Relaxed surfaces of Ru3Co4 (I4/mmm)

Miller indices refer to the conventional cell with roughly a = 2.6 Å, c = 25.1 Å. A slab's termination, or an adsorbate's site, needn't be the most stable one. Unless it was free, the lattice is the bulk crystal's, which may come from another functional.

A (107) slab (40 Co and 30 Ru atoms), relaxed in r2SCAN:
70
Lattice="2.6074 0 0 0 30.979 0 0 0 22.9415" pbc="T T F"
Co 1.304 0.897 7.342
Ru 0 3.186 7.285
Co 1.304 5.373 7.309
Ru 0 7.625 7.252
Co 1.304 9.832 7.286
Ru 0 12.134 7.299
Co 0 16.387 7.342
Ru 1.304 18.675 7.285
Co 0 20.863 7.309
Ru 1.304 23.114 7.252
Co 0 25.321 7.286
Ru 1.304 27.624 7.299
Co 1.304 14.329 7.438
Co 0 29.819 7.438
Ru 0 1.719 9.347
Co 1.304 3.946 9.343
Ru 0 6.156 9.307
Co 1.304 8.365 9.307
Ru 0 10.595 9.301
Ru 1.304 17.209 9.347
Co 0 19.435 9.343
Ru 1.304 21.645 9.307
Co 0 23.854 9.307
Ru 1.304 26.084 9.301
Co 1.304 12.848 9.421
Co 0 14.924 9.365
Co 0 28.337 9.421
Co 1.304 30.413 9.365
Co 1.304 6.817 11.416
Ru 0 9.041 11.437
Co 0 13.405 11.441
Co 0 22.306 11.416
Ru 1.304 24.53 11.437
Co 1.304 28.895 11.441
Ru 0 0.176 11.505
Co 1.304 2.4 11.525
Ru 0 4.608 11.471
Co 1.304 11.301 11.5
Ru 1.304 15.665 11.505
Co 0 17.89 11.525
Ru 1.304 20.098 11.471
Co 0 26.79 11.5
Co 0 11.859 13.52
Co 1.304 27.348 13.52
Co 1.304 0.852 13.634
Ru 0 3.061 13.634
Co 1.304 5.271 13.598
Ru 0 7.498 13.594
Co 1.304 9.783 13.577
Ru 1.304 14.111 13.64
Co 0 16.342 13.634
Ru 1.304 18.55 13.634
Co 0 20.761 13.598
Ru 1.304 22.987 13.594
Co 0 25.272 13.577
Ru 0 29.601 13.64
Co 0 10.377 15.504
Co 1.304 25.866 15.504
Co 1.304 3.844 15.633
Co 1.304 8.32 15.599
Ru 1.304 12.572 15.642
Co 0 19.333 15.633
Co 0 23.809 15.599
Ru 0 28.061 15.642
Ru 0 1.592 15.689
Ru 0 6.031 15.656
Co 0 14.875 15.655
Ru 1.304 17.082 15.689
Ru 1.304 21.52 15.656
Co 1.304 30.364 15.655

A (105) slab (40 Co and 30 Ru atoms, net moment 1.7 μB), relaxed in r2SCAN:
70
Lattice="2.6074 0 0 0 28.223 0 0 0 25.9826" pbc="T T F"
Ru 0 28.097 7.343
Co 0 11.684 7.631
Co 1.304 25.958 7.695
Ru 1.304 9.535 7.812
Ru 0 23.788 7.99
Co 0 7.308 8.238
Co 1.304 21.563 8.364
Co 1.304 5.334 8.692
Co 0 19.55 8.728
Ru 0 3.171 8.883
Ru 1.304 17.37 8.885
Co 1.304 0.96 9.173
Co 0 15.082 9.163
Ru 1.304 12.924 9.369
Ru 0 27.013 9.573
Co 0 10.645 9.741
Co 1.304 24.844 9.922
Ru 1.304 8.442 10.079
Ru 0 22.657 10.242
Co 0 6.21 10.507
Co 1.304 20.401 10.556
Co 1.304 4.178 10.901
Co 0 18.359 10.9
Ru 0 1.95 11.146
Ru 1.304 16.116 11.065
Co 0 13.918 11.413
Co 1.304 27.956 11.553
Ru 1.304 11.737 11.668
Ru 0 25.791 11.948
Co 0 9.522 12.092
Co 1.304 23.623 12.309
Ru 1.304 7.327 12.485
Ru 0 21.425 12.581
Co 0 5.079 12.804
Co 1.304 19.189 12.829
Co 1.304 3.01 13.178
Co 0 17.123 13.153
Ru 1.304 14.888 13.401
Ru 0 0.763 13.498
Co 0 12.69 13.674
Co 1.304 26.79 13.89
Ru 1.304 10.521 14.034
Ru 0 24.576 14.315
Co 0 8.356 14.43
Co 1.304 22.395 14.57
Ru 1.304 6.139 14.837
Ru 0 20.197 14.918
Co 0 3.912 15.082
Co 1.304 17.954 15.083
Co 0 15.911 15.427
Co 1.304 1.88 15.475
Ru 1.304 13.655 15.74
Ru 0 27.871 15.904
Co 0 11.468 16.061
Co 1.304 25.667 16.242
Ru 1.304 9.3 16.41
Ru 0 23.389 16.613
Co 0 7.13 16.81
Co 1.304 21.23 16.82
Ru 1.304 4.919 17.1
Ru 0 18.942 17.097
Co 0 2.756 17.291
Co 1.304 16.763 17.254
Co 0 14.749 17.619
Co 1.304 0.781 17.744
Ru 1.304 12.524 17.993
Ru 0 26.778 18.171
Co 0 10.355 18.287
Co 1.304 24.629 18.352
Ru 1.304 8.215 18.639

A (103) slab (40 Co and 30 Ru atoms, net moment 1.5 μB), relaxed in r2SCAN:
70
Lattice="2.6074 0 0 0 26.2252 0 0 0 26.8634" pbc="T T F"
Ru 0 26.174 7.385
Co 1.304 5.485 7.82
Co 0 18.782 7.858
Co 0 10.846 8.039
Co 1.304 24.117 8.083
Ru 0 3.368 8.301
Ru 1.304 16.668 8.32
Ru 1.304 8.764 8.547
Ru 0 22.015 8.702
Co 1.304 1.285 9.027
Co 0 14.461 8.985
Co 0 6.68 9.331
Co 1.304 19.92 9.425
Ru 1.304 12.367 9.545
Ru 0 25.456 9.771
Co 1.304 4.743 10.08
Co 0 17.968 10.133
Co 0 10.181 10.288
Co 1.304 23.365 10.45
Ru 1.304 15.8 10.678
Ru 0 2.624 10.771
Ru 1.304 8.101 11.031
Ru 0 21.306 11.179
Co 0 13.69 11.382
Co 1.304 0.498 11.563
Co 0 5.932 11.817
Co 1.304 19.123 11.878
Ru 1.304 11.587 12.006
Ru 0 24.65 12.297
Co 1.304 3.993 12.594
Co 0 17.151 12.569
Co 0 9.479 12.814
Co 1.304 22.583 13.035
Ru 1.304 14.989 13.198
Ru 0 1.857 13.311
Ru 1.304 7.368 13.553
Ru 0 20.46 13.666
Co 0 12.867 13.828
Co 1.304 25.97 14.049
Co 0 5.231 14.27
Co 1.304 18.298 14.294
Ru 1.304 10.799 14.566
Ru 0 23.862 14.858
Co 1.304 3.292 15.046
Co 0 16.327 14.986
Co 0 8.727 15.301
Co 1.304 21.759 15.482
Ru 1.304 14.143 15.684
Ru 0 1.124 15.833
Ru 1.304 6.601 16.092
Ru 0 19.65 16.185
Co 0 12.085 16.414
Co 1.304 25.268 16.576
Co 1.304 17.482 16.73
Co 0 4.481 16.783
Ru 1.304 9.993 17.092
Ru 0 23.082 17.319
Co 0 15.529 17.438
Co 1.304 2.545 17.532
Co 0 7.94 17.836
Co 1.304 20.989 17.878
Ru 1.304 13.435 18.161
Ru 0 0.46 18.316
Ru 0 18.782 18.543
Ru 1.304 5.857 18.562
Co 0 11.333 18.781
Co 1.304 24.603 18.825
Co 0 3.74 19.044
Co 1.304 16.667 19.006
Ru 1.304 9.275 19.478

A (101) slab (32 Co and 24 Ru atoms, net moment 0.5 μB), relaxed in r2SCAN:
56
Lattice="2.6074 0 0 0 25.167 0 0 0 24.7933" pbc="T T F"
Ru 0 0.012 7.406
Ru 1.304 16.271 7.647
Ru 0 3.536 7.71
Co 0 6.829 8.116
Co 1.304 19.633 8.163
Co 0 10.607 8.428
Co 1.304 23.328 8.488
Co 1.304 1.65 8.741
Co 0 14.316 8.719
Co 0 17.908 9.03
Co 1.304 5.165 9.096
Ru 1.304 8.644 9.248
Ru 0 21.365 9.391
Ru 1.304 12.376 9.623
Ru 0 24.937 9.918
Ru 1.304 15.949 10.145
Ru 0 3.247 10.261
Co 0 6.667 10.539
Co 1.304 19.313 10.572
Co 0 10.399 10.788
Co 1.304 23.044 10.997
Co 0 14.018 11.215
Co 1.304 1.351 11.443
Co 1.304 4.96 11.719
Co 0 17.582 11.7
Ru 1.304 8.466 11.856
Ru 0 21.077 11.972
Ru 1.304 12.064 12.221
Ru 0 24.606 12.573
Ru 1.304 15.592 12.821
Ru 0 3.037 12.937
Co 0 6.543 13.074
Co 1.304 19.088 13.093
Co 0 10.152 13.351
Co 1.304 22.652 13.578
Co 0 13.626 13.796
Co 1.304 1.104 14.006
Co 0 17.357 14.222
Co 1.304 4.836 14.255
Ru 1.304 8.256 14.532
Ru 0 20.721 14.648
Ru 1.304 11.733 14.875
Ru 0 24.294 15.17
Ru 1.304 15.305 15.402
Ru 0 2.859 15.545
Co 0 6.338 15.698
Co 1.304 18.762 15.764
Co 0 9.853 16.052
Co 1.304 22.354 16.075
Co 0 13.342 16.305
Co 1.304 0.896 16.366
Co 0 17.037 16.63
Co 1.304 4.674 16.678
Ru 1.304 7.967 17.083
Ru 0 20.399 17.146
Ru 1.304 11.491 17.388
